Relaxed structures: Mo(110) on MoN(0001) (δ-MoN structure)

The metal film is strained to fit the substrate, and the learned potential PET-MAD placed it. DFT then relaxed the substrate's upper half and the film's two nearest planes, with the rest of the film rigid.

The substrate's slab alone (48 Mo and 48 N atoms), relaxed in r2SCAN+rVV10:
96
Lattice="5.7234 0 0 -2.8617 14.8699 0 0 0 29.8172" pbc="T T F"
N 1.433 0.835 5.507
N 4.284 0.833 5.5
N 2.853 3.297 5.509
N 1.422 5.79 5.5
N 4.294 5.792 5.507
N -0.009 8.253 5.509
N -1.439 10.746 5.5
N 1.433 10.748 5.507
N 2.853 13.21 5.509
Mo 2.859 0.045 6.61
Mo 1.474 2.451 6.612
Mo 4.248 2.454 6.607
Mo -0.003 5.002 6.61
Mo -1.388 7.408 6.612
Mo 1.387 7.411 6.607
Mo 2.859 9.958 6.61
Mo -1.475 12.368 6.607
Mo 1.474 12.365 6.612
Mo 5.722 0 6.669
Mo 2.86 4.957 6.669
Mo -0.001 9.913 6.669
N 0.003 3.298 7.914
N 2.865 8.255 7.914
N 0.003 13.212 7.914
N 1.44 0.821 8.093
N 4.271 0.84 8.061
N 2.863 3.303 8.106
N 1.409 5.797 8.061
N 4.302 5.777 8.093
N 0.001 8.26 8.106
N 1.44 10.734 8.093
N -1.452 10.754 8.061
N 2.863 13.216 8.106
Mo 1.321 2.517 9.449
Mo 4.182 7.473 9.449
Mo 1.321 12.43 9.449
Mo 5.654 0.058 9.484
Mo 4.413 2.506 9.453
Mo 0.048 4.83 9.457
Mo 2.792 5.015 9.484
Mo 1.551 7.462 9.453
Mo 2.91 9.787 9.457
Mo -0.07 9.971 9.484
Mo -1.311 12.419 9.453
Mo 0.048 14.743 9.457
N 2.862 1.652 10.747
N 0 6.609 10.747
N 2.862 11.566 10.747
N 0 1.651 10.925
N 1.432 4.131 10.925
N 4.292 4.131 10.925
N 2.862 6.608 10.925
N -1.43 9.088 10.925
N 1.43 9.088 10.925
N 0 11.565 10.925
N -1.432 14.044 10.925
N 1.432 14.044 10.925
Mo 2.843 0.135 12.288
Mo 1.479 2.418 12.268
Mo 4.227 2.41 12.273
Mo 2.889 4.944 12.286
Mo -0.018 5.091 12.288
Mo -1.383 7.374 12.268
Mo 1.365 7.367 12.273
Mo 0.027 9.9 12.286
Mo 2.843 10.048 12.288
Mo -1.497 12.323 12.273
Mo 1.479 12.331 12.268
Mo -2.834 14.857 12.286
N 4.307 0.839 13.704
N -0.009 3.325 13.672
N 1.446 5.795 13.704
N 2.853 8.281 13.672
N -1.416 10.752 13.704
N -0.009 13.238 13.672
N 1.425 0.839 13.761
N 4.287 5.796 13.761
N 1.426 10.753 13.761
Mo 1.454 2.534 14.991
Mo -1.408 7.49 14.991
Mo 1.454 12.447 14.991
Mo 2.899 0.019 15.077
Mo 5.704 0.053 15.109
Mo 4.296 2.472 15.075
Mo 0.038 4.976 15.077
Mo 2.842 5.009 15.109
Mo 1.435 7.429 15.075
Mo 2.899 9.933 15.077
Mo -0.019 9.966 15.109
Mo -1.427 12.386 15.075
N 2.855 3.319 16.066
N -0.007 8.276 16.066
N 2.855 13.232 16.066
N 4.298 0.86 16.213
N 1.437 5.816 16.213
N -1.425 10.773 16.213

The strained film alone (48 Mo atoms), relaxed in r2SCAN+rVV10:
48
Lattice="5.7234 0 0 -2.8617 14.8699 0 0 0 29.8172" pbc="T T F"
Mo 2.042 2.42 18.426
Mo 4.903 2.42 18.426
Mo 1.088 4.898 18.426
Mo 3.949 4.898 18.426
Mo 0.134 7.377 18.426
Mo 2.996 7.377 18.426
Mo -0.82 9.855 18.426
Mo 2.042 9.855 18.426
Mo -1.774 12.333 18.426
Mo 1.088 12.333 18.426
Mo -2.728 14.812 18.426
Mo 0.134 14.812 18.426
Mo 1.088 1.182 20.527
Mo 3.949 1.182 20.527
Mo 0.134 3.66 20.527
Mo 2.995 3.66 20.527
Mo -0.82 6.138 20.527
Mo 2.042 6.138 20.527
Mo 1.088 8.617 20.527
Mo 3.949 8.617 20.527
Mo 0.134 11.095 20.527
Mo 2.995 11.095 20.527
Mo -0.82 13.573 20.527
Mo 2.042 13.573 20.527
Mo 2.043 2.42 22.738
Mo 4.904 2.42 22.738
Mo 1.089 4.898 22.738
Mo 3.95 4.898 22.738
Mo 0.135 7.377 22.738
Mo 2.997 7.377 22.738
Mo -0.819 9.855 22.738
Mo 2.043 9.855 22.738
Mo -1.773 12.333 22.738
Mo 1.089 12.333 22.738
Mo -2.727 14.812 22.738
Mo 0.135 14.812 22.738
Mo 1.089 1.181 24.961
Mo 3.95 1.181 24.961
Mo 0.135 3.659 24.961
Mo 2.997 3.659 24.961
Mo -0.819 6.138 24.961
Mo 2.043 6.138 24.961
Mo 1.089 8.616 24.961
Mo 3.951 8.616 24.961
Mo 0.135 11.094 24.961
Mo 2.997 11.094 24.961
Mo -0.819 13.573 24.961
Mo 2.043 13.573 24.961
